Relaxed structures from a DFT study of these cases:
- bis(ethylbenzene)molybdenum adsorbed on a full inhibitor layer of ethanol (bound by EtOH → C2H5O* + ½ H2; 6.7 per nm²) on bare TiN(100)
- the reaction [C2H5O]* + Mo(PhEt)2 → [C2H5O]Mo(PhEt)* + PhEt (Mo(PhEt)2 = bis(ethylbenzene)molybdenum) at a full inhibitor layer of ethanol (bound by EtOH → C2H5O* + ½ H2; 6.7 per nm²) on bare TiN(100)
- the reaction Mo(PhEt)2 → Mo(PhEt)* + PhEt* (Mo(PhEt)2 = bis(ethylbenzene)molybdenum) at a full inhibitor layer of ethanol (bound by EtOH → C2H5O* + ½ H2; 6.7 per nm²) on bare TiN(100)
- the reaction Mo(PhEt)2 → C16H19Mo* + H* (by C-H scission, on the surface's metal atoms; Mo(PhEt)2 = bis(ethylbenzene)molybdenum) at a full inhibitor layer of ethanol (bound by EtOH → C2H5O* + ½ H2; 6.7 per nm²) on bare TiN(100)
- bis(ethylbenzene)molybdenum adsorbed on a full inhibitor layer of ethanol (bound by EtOH → C2H5O* + ½ H2; 6.7 per nm²), less one molecule per cell, on bare TiN(100)
- the reaction [C2H5O]* + Mo(PhEt)2 → [C2H5O]Mo(PhEt)* + PhEt (Mo(PhEt)2 = bis(ethylbenzene)molybdenum) at a full inhibitor layer of ethanol (bound by EtOH → C2H5O* + ½ H2; 6.7 per nm²), less one molecule per cell, on bare TiN(100)
- the reaction Mo(PhEt)2 → Mo(PhEt)* + PhEt* (Mo(PhEt)2 = bis(ethylbenzene)molybdenum) at a full inhibitor layer of ethanol (bound by EtOH → C2H5O* + ½ H2; 6.7 per nm²), less one molecule per cell, on bare TiN(100)

They can include metastable forms and reference structures, such as a clean host or a free molecule. Learned potentials proposed many of the starting structures, and made any amorphous part.

A slab (C38H75MoN80O11Ti80), relaxed in r2SCAN+rVV10 with the first 80 atoms held:
285
Lattice="13.3585 0 0 0 13.3585 0 0 0 30" pbc="T T F"
N 0 0 6
N 6.679 0 6
Ti 4.676 0.668 6
Ti 11.355 0.668 6
N 2.672 1.336 6
N 9.351 1.336 6
Ti 0.668 2.004 6
Ti 7.347 2.004 6
N 5.343 2.672 6
N 12.023 2.672 6
Ti 3.34 3.34 6
Ti 10.019 3.34 6
N 1.336 4.008 6
N 8.015 4.008 6
Ti 6.011 4.676 6
Ti 12.691 4.676 6
N 4.008 5.343 6
N 10.687 5.343 6
Ti 2.004 6.011 6
Ti 8.683 6.011 6
N 0 6.679 6
N 6.679 6.679 6
Ti 4.676 7.347 6
Ti 11.355 7.347 6
N 2.672 8.015 6
N 9.351 8.015 6
Ti 0.668 8.683 6
Ti 7.347 8.683 6
N 5.343 9.351 6
N 12.023 9.351 6
Ti 3.34 10.019 6
Ti 10.019 10.019 6
N 1.336 10.687 6
N 8.015 10.687 6
Ti 6.011 11.355 6
Ti 12.691 11.355 6
N 4.008 12.023 6
N 10.687 12.023 6
Ti 2.004 12.691 6
Ti 8.683 12.691 6
Ti 0 0 8.112
Ti 6.679 0 8.112
N 4.676 0.668 8.112
N 11.355 0.668 8.112
Ti 2.672 1.336 8.112
Ti 9.351 1.336 8.112
N 0.668 2.004 8.112
N 7.347 2.004 8.112
Ti 5.343 2.672 8.112
Ti 12.023 2.672 8.112
N 3.34 3.34 8.112
N 10.019 3.34 8.112
Ti 1.336 4.008 8.112
Ti 8.015 4.008 8.112
N 6.011 4.676 8.112
N 12.691 4.676 8.112
Ti 4.008 5.343 8.112
Ti 10.687 5.343 8.112
N 2.004 6.011 8.112
N 8.683 6.011 8.112
Ti 0 6.679 8.112
Ti 6.679 6.679 8.112
N 4.676 7.347 8.112
N 11.355 7.347 8.112
Ti 2.672 8.015 8.112
Ti 9.351 8.015 8.112
N 0.668 8.683 8.112
N 7.347 8.683 8.112
Ti 5.343 9.351 8.112
Ti 12.023 9.351 8.112
N 3.34 10.019 8.112
N 10.019 10.019 8.112
Ti 1.336 10.687 8.112
Ti 8.015 10.687 8.112
N 6.011 11.355 8.112
N 12.691 11.355 8.112
Ti 4.008 12.023 8.112
Ti 10.687 12.023 8.112
N 2.004 12.691 8.112
N 8.683 12.691 8.112
Ti 4.675 0.639 10.221
Ti 11.363 0.71 10.216
N 9.35 1.332 10.241
Ti 0.672 2.005 10.222
Ti 7.352 2.008 10.227
N 5.347 2.674 10.245
Ti 3.341 3.335 10.225
Ti 10.025 3.366 10.224
N 1.333 4.021 10.238
Ti 12.652 4.639 10.217
Ti 6.017 4.714 10.222
Ti 2.042 6.04 10.219
Ti 8.677 5.979 10.228
N 0.003 6.667 10.236
Ti 4.669 7.32 10.223
Ti 11.354 7.362 10.221
N 9.346 8.005 10.235
Ti 0.665 8.688 10.224
Ti 7.345 8.681 10.224
N 5.341 9.351 10.246
Ti 3.331 10.01 10.226
Ti 10.021 10.018 10.22
N 1.339 10.699 10.232
Ti 12.683 11.312 10.219
Ti 6.015 11.383 10.222
N 10.684 12.033 10.236
Ti 2.039 12.719 10.218
Ti 8.644 12.658 10.209
N 0.003 13.349 10.235
N 6.677 0.006 10.264
N 2.677 1.343 10.257
N 12.021 2.669 10.264
N 8.013 4.003 10.264
N 4.01 5.338 10.267
N 10.684 5.351 10.266
N 6.682 6.685 10.264
N 2.673 8.021 10.259
N 12.02 9.345 10.256
N 8.011 10.678 10.259
N 4.009 12.016 10.268
Ti 13.354 0.021 12.206
Ti 9.358 1.332 12.213
Ti 5.345 2.669 12.212
Ti 1.331 3.994 12.216
Ti 13.354 6.703 12.205
Ti 9.36 8.026 12.215
Ti 5.341 9.352 12.215
Ti 1.317 10.676 12.222
Ti 10.694 12.005 12.209
N 4.674 0.681 12.313
N 11.35 0.651 12.345
N 0.668 2.003 12.301
N 7.35 2 12.299
N 3.338 3.336 12.31
N 10.027 3.324 12.311
N 6.018 4.666 12.312
N 12.701 4.676 12.317
N 1.988 6.016 12.328
N 8.681 6.018 12.303
N 4.671 7.364 12.314
N 11.362 7.362 12.302
N 0.657 8.684 12.309
N 7.347 8.691 12.311
N 3.333 10.01 12.306
N 10.031 10.016 12.306
N 6.017 11.338 12.305
N 12.686 11.364 12.335
N 1.987 12.694 12.332
N 8.699 12.693 12.318
Ti 10.709 5.334 12.532
Ti 3.993 5.351 12.549
Ti 3.987 12.03 12.535
Ti 2.677 1.349 12.559
Ti 12.026 2.658 12.603
Ti 8.006 4.008 12.557
Ti 6.695 6.683 12.579
Ti 2.674 8.029 12.567
Ti 12.017 9.35 12.615
Ti 8.01 10.672 12.557
Ti 6.696 13.352 12.555
O 6.671 0.098 14.367
O 2.596 1.357 14.385
O 12.094 2.623 14.408
O 8.056 3.868 14.369
O 4.019 5.201 14.365
O 10.706 5.523 14.357
O 6.688 6.804 14.378
O 2.559 8.029 14.396
O 12.045 9.357 14.425
O 8.159 10.683 14.369
O 4.023 11.84 14.359
H 10.147 7.476 14.701
H 4.502 9.879 14.713
H 0.057 4.92 14.834
H 0.258 11.519 14.773
H 4.304 3.246 14.899
H 1.262 10.04 14.923
H 10.045 11.32 14.881
H 1.204 3.55 15.02
H 0.709 7.418 15.043
H 0.772 0.832 15.143
H 8.516 2.009 15.099
H 9.839 3.197 15.094
H 2.014 6.207 15.123
C 4.685 10.883 15.141
H 5.766 11.078 15.109
H 4.912 0.67 15.232
H 6.178 1.916 15.166
C 4.6 4.257 15.227
H 5.694 4.342 15.161
C 10.089 6.475 15.177
H 6.44 8.671 15.168
H 2.032 12.927 15.182
C 1.846 0.639 15.324
C 5.99 0.843 15.339
C 8.766 3.073 15.277
H 9.027 6.222 15.282
C 1.78 7.265 15.278
C 9.022 11.261 15.304
H 5.07 7.545 15.368
C 6.166 7.627 15.386
C 0.482 10.651 15.396
C 0.348 4.078 15.463
H 8.69 12.287 15.508
C 12.523 3.147 15.631
C 12.579 9.839 15.623
H 11.689 3.698 16.085
H 11.826 10.458 16.127
H 12.772 2.318 16.307
H 12.789 8.988 16.286
H 9.42 9.426 16.348
H 0.886 11.02 16.342
H 0.668 4.476 16.43
H 11.848 6.775 16.381
H 10.424 1.131 16.52
C 10.787 6.554 16.522
H 12.616 13.31 16.478
C 9.053 10.431 16.571
H 3.118 10.613 16.597
C 4.173 10.885 16.568
C 6.476 0.461 16.723
C 2.217 1.046 16.736
C 8.423 3.454 16.705
H 3.047 4.369 16.723
C 4.132 4.463 16.656
C 6.715 7.236 16.746
C 2.048 7.644 16.722
H 7.538 0.688 16.822
H 7.786 7.438 16.807
H 3.257 0.784 16.941
H 2.11 2.126 16.861
H 7.366 3.278 16.918
H 8.63 4.513 16.866
H 6.555 6.173 16.931
H 1.783 8.684 16.918
H 6.343 12.749 16.892
H 4.412 5.454 17.015
H 3.108 7.513 16.951
H 8.045 10.346 16.986
H 4.289 11.873 17.017
H 10.702 5.603 17.054
H 10.35 7.337 17.146
H 4.731 10.161 17.17
C 10.69 0.463 17.332
H 4.584 3.715 17.313
H 9.702 10.889 17.321
C 11.936 13.153 17.308
H 9.025 2.873 17.41
H 1.468 7.006 17.394
H 1.575 0.546 17.467
H 5.929 1.01 17.495
H 6.216 7.807 17.534
H 0.621 2.888 18.317
C 9.807 0.267 18.425
H 13.261 11.796 18.372
C 12.299 12.296 18.377
H 8.859 0.791 18.462
H 11.714 3.93 18.484
C 13.33 2.638 19.146
C 12.045 3.228 19.243
Mo 11.784 0.961 19.28
H 7.603 11.672 19.308
H 9.439 3.802 19.471
C 11.399 12.085 19.453
C 10.145 12.748 19.49
H 8.688 10.451 19.969
H 1.388 1.265 20.052
C 0.408 1.72 20.131
C 8.166 11.382 20.198
C 11.178 2.911 20.32
H 11.677 11.427 20.269
C 9.852 3.601 20.463
C 9.157 12.481 20.59
H 10.661 5.598 20.727
H 8.614 0.044 20.817
H 9.149 2.935 20.972
H 7.456 11.188 21.004
C 12.91 1.388 21.207
C 9.98 4.914 21.238
C 11.626 1.984 21.298
H 9.012 5.408 21.335
H 9.694 12.195 21.499
H 13.233 0.68 21.96
H 10.968 1.722 22.12
H 10.376 4.738 22.24

A slab (C22H55N80O11Ti80), relaxed in r2SCAN+rVV10 with the first 80 atoms held:
248
Lattice="13.3585 0 0 0 13.3585 0 0 0 25" pbc="T T F"
N 0 0 6
N 6.679 0 6
Ti 4.676 0.668 6
Ti 11.355 0.668 6
N 2.672 1.336 6
N 9.351 1.336 6
Ti 0.668 2.004 6
Ti 7.347 2.004 6
N 5.343 2.672 6
N 12.023 2.672 6
Ti 3.34 3.34 6
Ti 10.019 3.34 6
N 1.336 4.008 6
N 8.015 4.008 6
Ti 6.011 4.676 6
Ti 12.691 4.676 6
N 4.008 5.343 6
N 10.687 5.343 6
Ti 2.004 6.011 6
Ti 8.683 6.011 6
N 0 6.679 6
N 6.679 6.679 6
Ti 4.676 7.347 6
Ti 11.355 7.347 6
N 2.672 8.015 6
N 9.351 8.015 6
Ti 0.668 8.683 6
Ti 7.347 8.683 6
N 5.343 9.351 6
N 12.023 9.351 6
Ti 3.34 10.019 6
Ti 10.019 10.019 6
N 1.336 10.687 6
N 8.015 10.687 6
Ti 6.011 11.355 6
Ti 12.691 11.355 6
N 4.008 12.023 6
N 10.687 12.023 6
Ti 2.004 12.691 6
Ti 8.683 12.691 6
Ti 0 0 8.112
Ti 6.679 0 8.112
N 4.676 0.668 8.112
N 11.355 0.668 8.112
Ti 2.672 1.336 8.112
Ti 9.351 1.336 8.112
N 0.668 2.004 8.112
N 7.347 2.004 8.112
Ti 5.343 2.672 8.112
Ti 12.023 2.672 8.112
N 3.34 3.34 8.112
N 10.019 3.34 8.112
Ti 1.336 4.008 8.112
Ti 8.015 4.008 8.112
N 6.011 4.676 8.112
N 12.691 4.676 8.112
Ti 4.008 5.343 8.112
Ti 10.687 5.343 8.112
N 2.004 6.011 8.112
N 8.683 6.011 8.112
Ti 0 6.679 8.112
Ti 6.679 6.679 8.112
N 4.676 7.347 8.112
N 11.355 7.347 8.112
Ti 2.672 8.015 8.112
Ti 9.351 8.015 8.112
N 0.668 8.683 8.112
N 7.347 8.683 8.112
Ti 5.343 9.351 8.112
Ti 12.023 9.351 8.112
N 3.34 10.019 8.112
N 10.019 10.019 8.112
Ti 1.336 10.687 8.112
Ti 8.015 10.687 8.112
N 6.011 11.355 8.112
N 12.691 11.355 8.112
Ti 4.008 12.023 8.112
Ti 10.687 12.023 8.112
N 2.004 12.691 8.112
N 8.683 12.691 8.112
Ti 4.674 0.64 10.223
Ti 11.363 0.71 10.216
N 9.349 1.332 10.242
Ti 0.672 2.004 10.222
Ti 7.351 2.008 10.228
N 5.346 2.674 10.246
Ti 3.341 3.333 10.225
Ti 10.024 3.366 10.224
N 1.333 4.021 10.238
Ti 12.652 4.639 10.217
Ti 6.017 4.713 10.222
Ti 2.042 6.04 10.218
Ti 8.677 5.978 10.228
N 0.003 6.667 10.237
Ti 4.669 7.32 10.223
Ti 11.354 7.362 10.221
N 9.346 8.005 10.235
Ti 0.665 8.687 10.224
Ti 7.345 8.681 10.224
N 5.341 9.351 10.246
Ti 3.331 10.01 10.226
Ti 10.021 10.017 10.22
N 1.339 10.699 10.232
Ti 12.683 11.312 10.219
Ti 6.015 11.384 10.222
N 10.684 12.033 10.235
Ti 2.039 12.721 10.218
Ti 8.643 12.658 10.209
N 0.003 13.348 10.235
N 6.677 0.006 10.265
N 2.677 1.342 10.259
N 12.021 2.669 10.264
N 8.013 4.002 10.263
N 4.01 5.338 10.267
N 10.684 5.351 10.266
N 6.682 6.685 10.264
N 2.673 8.021 10.258
N 12.02 9.345 10.255
N 8.011 10.678 10.259
N 4.009 12.016 10.268
Ti 13.354 0.021 12.207
Ti 9.359 1.332 12.213
Ti 5.344 2.668 12.214
Ti 1.33 3.994 12.216
Ti 13.354 6.702 12.205
Ti 9.361 8.026 12.215
Ti 5.341 9.352 12.215
Ti 1.318 10.676 12.221
Ti 10.695 12.004 12.207
N 4.673 0.683 12.317
N 11.349 0.65 12.342
N 0.666 2.003 12.3
N 7.349 1.999 12.3
N 3.336 3.334 12.311
N 10.027 3.324 12.308
N 6.019 4.665 12.311
N 12.702 4.677 12.317
N 1.989 6.016 12.325
N 8.681 6.017 12.302
N 4.671 7.364 12.313
N 11.362 7.362 12.302
N 0.656 8.685 12.309
N 7.347 8.69 12.311
N 3.332 10.009 12.306
N 10.032 10.015 12.305
N 6.018 11.339 12.305
N 12.687 11.363 12.336
N 1.987 12.695 12.332
N 8.699 12.692 12.32
Ti 10.708 5.334 12.533
Ti 3.993 5.352 12.549
Ti 3.988 12.031 12.534
Ti 2.673 1.35 12.574
Ti 12.025 2.659 12.606
Ti 8.007 4.007 12.563
Ti 6.695 6.682 12.578
Ti 2.673 8.029 12.568
Ti 12.018 9.35 12.619
Ti 8.01 10.671 12.552
Ti 6.697 13.353 12.566
O 6.678 0.097 14.375
O 2.569 1.355 14.396
O 12.087 2.632 14.405
O 8.066 3.86 14.37
O 4.026 5.196 14.362
O 10.7 5.521 14.354
O 6.685 6.804 14.374
O 2.554 8.022 14.394
O 12.043 9.356 14.428
O 8.16 10.672 14.368
O 4.028 11.841 14.354
H 10.094 7.462 14.696
H 4.493 9.878 14.716
H 0.199 11.543 14.835
H 4.344 3.236 14.862
H 0.005 4.921 14.926
H 10.045 11.297 14.882
H 1.173 3.564 15.043
H 0.701 7.416 15.036
H 1.238 10.093 14.985
H 0.756 0.73 15.122
H 8.531 1.99 15.072
H 9.844 3.186 15.1
H 1.999 6.197 15.11
C 4.678 10.882 15.144
H 5.76 11.071 15.12
H 6.213 1.898 15.226
C 4.618 4.247 15.212
H 5.711 4.353 15.155
C 10.07 6.462 15.178
H 6.426 8.667 15.169
H 2.088 12.907 15.203
C 1.835 0.606 15.329
H 4.944 0.657 15.29
C 8.772 3.051 15.272
H 9.017 6.183 15.297
C 1.771 7.256 15.272
C 9.011 11.3 15.281
C 6.024 0.824 15.381
H 5.061 7.534 15.363
C 6.157 7.621 15.385
H 8.7 12.347 15.394
C 0.315 4.059 15.518
C 0.434 10.674 15.453
C 12.552 9.823 15.644
C 12.507 3.102 15.651
H 11.667 3.618 16.133
H 11.773 10.407 16.152
H 12.776 2.243 16.281
H 12.775 8.963 16.287
H 11.837 6.817 16.353
H 0.806 11.039 16.414
H 0.639 4.417 16.499
C 10.785 6.566 16.512
H 9.353 9.553 16.492
C 4.135 4.415 16.639
H 3.096 10.626 16.585
C 8.985 10.575 16.612
C 4.153 10.892 16.566
C 2.143 1.048 16.747
C 8.41 3.404 16.702
H 3.052 4.299 16.694
C 6.704 7.229 16.744
C 2.042 7.624 16.717
C 6.522 0.409 16.753
H 7.774 7.432 16.806
H 7.584 0.634 16.87
H 1.903 2.102 16.894
H 7.345 3.253 16.885
H 8.644 4.452 16.9
H 6.545 6.165 16.928
H 3.1 7.483 16.945
H 1.784 8.664 16.92
H 6.382 12.696 16.9
H 3.205 0.906 16.961
H 4.395 5.403 17.021
H 7.961 10.528 16.991
H 4.269 11.882 17.011
H 10.737 5.617 17.05
H 10.335 7.34 17.138
H 4.7 10.17 17.177
H 4.594 3.661 17.285
H 8.973 2.783 17.404
H 1.457 6.986 17.385
H 9.605 11.087 17.351
H 1.566 0.457 17.463
H 5.974 0.942 17.535
H 6.203 7.798 17.532

A slab (C38H75MoN80O11Ti80), relaxed in r2SCAN+rVV10 with the first 80 atoms held:
285
Lattice="13.3585 0 0 0 13.3585 0 0 0 30" pbc="T T F"
N 0 0 6
N 6.679 0 6
Ti 4.676 0.668 6
Ti 11.355 0.668 6
N 2.672 1.336 6
N 9.351 1.336 6
Ti 0.668 2.004 6
Ti 7.347 2.004 6
N 5.343 2.672 6
N 12.023 2.672 6
Ti 3.34 3.34 6
Ti 10.019 3.34 6
N 1.336 4.008 6
N 8.015 4.008 6
Ti 6.011 4.676 6
Ti 12.691 4.676 6
N 4.008 5.343 6
N 10.687 5.343 6
Ti 2.004 6.011 6
Ti 8.683 6.011 6
N 0 6.679 6
N 6.679 6.679 6
Ti 4.676 7.347 6
Ti 11.355 7.347 6
N 2.672 8.015 6
N 9.351 8.015 6
Ti 0.668 8.683 6
Ti 7.347 8.683 6
N 5.343 9.351 6
N 12.023 9.351 6
Ti 3.34 10.019 6
Ti 10.019 10.019 6
N 1.336 10.687 6
N 8.015 10.687 6
Ti 6.011 11.355 6
Ti 12.691 11.355 6
N 4.008 12.023 6
N 10.687 12.023 6
Ti 2.004 12.691 6
Ti 8.683 12.691 6
Ti 0 0 8.112
Ti 6.679 0 8.112
N 4.676 0.668 8.112
N 11.355 0.668 8.112
Ti 2.672 1.336 8.112
Ti 9.351 1.336 8.112
N 0.668 2.004 8.112
N 7.347 2.004 8.112
Ti 5.343 2.672 8.112
Ti 12.023 2.672 8.112
N 3.34 3.34 8.112
N 10.019 3.34 8.112
Ti 1.336 4.008 8.112
Ti 8.015 4.008 8.112
N 6.011 4.676 8.112
N 12.691 4.676 8.112
Ti 4.008 5.343 8.112
Ti 10.687 5.343 8.112
N 2.004 6.011 8.112
N 8.683 6.011 8.112
Ti 0 6.679 8.112
Ti 6.679 6.679 8.112
N 4.676 7.347 8.112
N 11.355 7.347 8.112
Ti 2.672 8.015 8.112
Ti 9.351 8.015 8.112
N 0.668 8.683 8.112
N 7.347 8.683 8.112
Ti 5.343 9.351 8.112
Ti 12.023 9.351 8.112
N 3.34 10.019 8.112
N 10.019 10.019 8.112
Ti 1.336 10.687 8.112
Ti 8.015 10.687 8.112
N 6.011 11.355 8.112
N 12.691 11.355 8.112
Ti 4.008 12.023 8.112
Ti 10.687 12.023 8.112
N 2.004 12.691 8.112
N 8.683 12.691 8.112
Ti 4.676 0.64 10.222
Ti 11.36 0.707 10.214
N 9.347 1.333 10.238
Ti 0.671 2.006 10.217
Ti 7.348 2.007 10.229
N 5.346 2.674 10.245
Ti 3.342 3.331 10.225
Ti 10.023 3.369 10.221
N 1.334 4.021 10.236
Ti 12.652 4.643 10.215
Ti 6.019 4.712 10.224
Ti 2.041 6.04 10.219
Ti 8.676 5.981 10.228
N 0.003 6.668 10.236
Ti 4.672 7.32 10.223
Ti 11.353 7.362 10.226
N 9.347 8.007 10.239
Ti 0.666 8.685 10.222
Ti 7.35 8.685 10.229
N 5.344 9.351 10.245
Ti 3.336 10.007 10.222
Ti 10.017 10.023 10.231
N 1.339 10.698 10.231
Ti 12.676 11.315 10.219
Ti 6.021 11.384 10.225
N 10.682 12.033 10.235
Ti 2.041 12.721 10.21
Ti 8.646 12.654 10.215
N 0.003 13.348 10.231
N 6.678 0.006 10.264
N 2.677 1.342 10.257
N 12.02 2.67 10.26
N 8.012 4.003 10.263
N 4.011 5.337 10.268
N 10.684 5.353 10.265
N 6.683 6.686 10.265
N 2.674 8.02 10.258
N 12.019 9.347 10.26
N 8.012 10.678 10.267
N 4.011 12.015 10.266
Ti 13.354 0.015 12.199
Ti 9.354 1.342 12.206
Ti 5.342 2.665 12.216
Ti 1.329 3.993 12.213
Ti 13.354 6.703 12.205
Ti 9.362 8.025 12.219
Ti 5.342 9.351 12.213
Ti 1.328 10.679 12.209
Ti 10.691 12.011 12.224
N 4.673 0.68 12.32
N 11.352 0.662 12.312
N 0.665 2.002 12.293
N 7.347 1.999 12.304
N 3.332 3.33 12.307
N 10.026 3.323 12.306
N 6.019 4.666 12.308
N 12.702 4.673 12.309
N 1.989 6.013 12.325
N 8.682 6.02 12.311
N 4.674 7.362 12.318
N 11.364 7.362 12.32
N 0.661 8.687 12.309
N 7.349 8.688 12.306
N 3.332 10.006 12.302
N 10.028 10.016 12.332
N 6.016 11.339 12.305
N 12.695 11.371 12.34
N 1.985 12.693 12.316
N 8.691 12.692 12.319
Ti 10.711 5.325 12.534
Ti 3.994 5.35 12.534
Ti 3.989 12.032 12.52
Ti 2.664 1.343 12.56
Ti 12.026 2.65 12.584
Ti 8.004 4.013 12.557
Ti 6.695 6.687 12.587
Ti 2.672 8.025 12.571
Ti 12.027 9.362 12.591
Ti 8.009 10.671 12.627
Ti 6.699 13.349 12.57
O 3.971 11.846 14.342
O 6.68 0.085 14.392
O 2.535 1.319 14.384
O 12.089 2.593 14.396
O 8.063 3.864 14.369
O 4.022 5.16 14.357
O 10.737 5.458 14.36
O 6.681 6.791 14.388
O 2.56 7.985 14.398
O 12.185 9.454 14.422
O 8.008 10.642 14.41
H 10.081 12.851 14.457
H 4.385 3.176 14.714
H 4.361 9.861 14.7
H 0.054 4.876 14.811
H 10.355 7.429 14.77
H 11.801 12.904 14.927
H 8.495 1.96 14.996
H 1.212 3.509 14.968
H 0.8 9.634 14.969
H 13.203 11.126 15.045
H 4.888 0.743 15.123
H 9.832 3.131 15.068
C 4.613 4.167 15.15
H 5.704 4.303 15.142
H 2.011 6.135 15.05
H 0.732 7.375 15.112
H 1.995 12.856 15.135
H 0.734 0.758 15.181
H 6.224 1.911 15.193
C 8.756 3.009 15.235
C 10.198 6.43 15.214
C 13.169 10.041 15.238
C 4.508 10.853 15.166
C 1.815 0.565 15.319
C 5.961 0.85 15.325
H 9.116 6.264 15.304
C 1.811 7.186 15.277
H 4.956 7.338 15.323
H 5.585 11.029 15.261
C 10.793 12.664 15.271
C 0.365 4.034 15.43
C 6.041 7.451 15.444
H 6.275 8.526 15.382
H 10.754 11.603 15.516
C 12.549 3.096 15.612
H 10.068 9.613 15.725
C 8.163 10.633 15.793
H 8.672 8.561 15.948
H 11.727 3.633 16.106
H 8.524 11.616 16.114
C 9.101 9.525 16.222
H 10.764 1.202 16.288
H 12.826 2.253 16.263
H 7.181 10.49 16.266
H 0.705 4.431 16.391
H 11.959 6.522 16.45
H 2.758 10.653 16.401
C 10.41 0.185 16.467
C 3.828 10.841 16.522
H 9.324 0.241 16.555
H 2.993 4.017 16.564
C 4.07 4.191 16.566
C 10.88 6.398 16.569
C 6.278 0.421 16.745
C 2.241 0.928 16.729
C 8.406 3.305 16.682
C 2.168 7.475 16.721
C 12.889 9.792 16.708
H 3.325 0.839 16.814
H 6.34 5.821 16.82
C 6.493 6.899 16.785
H 7.334 3.186 16.856
H 8.678 4.332 16.933
H 3.223 7.254 16.896
H 12.842 8.721 16.912
H 6.056 12.721 16.884
H 7.331 0.587 16.979
H 1.962 1.954 16.976
H 4.263 5.153 17.041
H 7.552 7.092 16.96
H 1.988 8.519 16.973
H 11.943 10.245 17.011
H 3.955 11.8 17.028
H 10.697 5.447 17.075
H 4.542 3.407 17.166
H 10.509 7.203 17.208
H 4.244 10.051 17.152
H 13.013 0.204 17.272
H 8.943 2.624 17.346
H 9.254 9.548 17.305
H 0.318 10.231 17.324
H 1.568 6.851 17.389
H 1.789 0.256 17.462
H 5.682 0.997 17.459
H 5.923 7.361 17.596
C 10.976 13.009 17.749
C 12.373 13.072 17.996
H 0.092 3.058 18.193
H 10.952 3.377 18.455
H 9.075 12.317 18.525
C 10.145 12.366 18.702
H 1.353 5.042 19.057
H 12.966 5.299 19.191
C 12.931 12.508 19.169
C 0.206 3.211 19.269
H 0.639 12.57 19.348
C 11.05 2.871 19.41
H 1.078 2.627 19.576
H 8.915 2.558 19.646
C 0.443 4.695 19.552
Mo 11.331 0.64 19.786
C 10.693 11.813 19.886
C 12.345 2.679 19.966
C 9.895 2.404 20.083
C 12.089 11.879 20.118
H 0.549 4.878 20.623
H 10.044 11.343 20.615
H 12.509 11.466 21.027
C 12.453 2.011 21.212
C 10.02 1.717 21.313
H 0.078 1.846 21.639
H 9.139 1.334 21.814
C 11.304 1.519 21.88
H 11.409 0.986 22.817
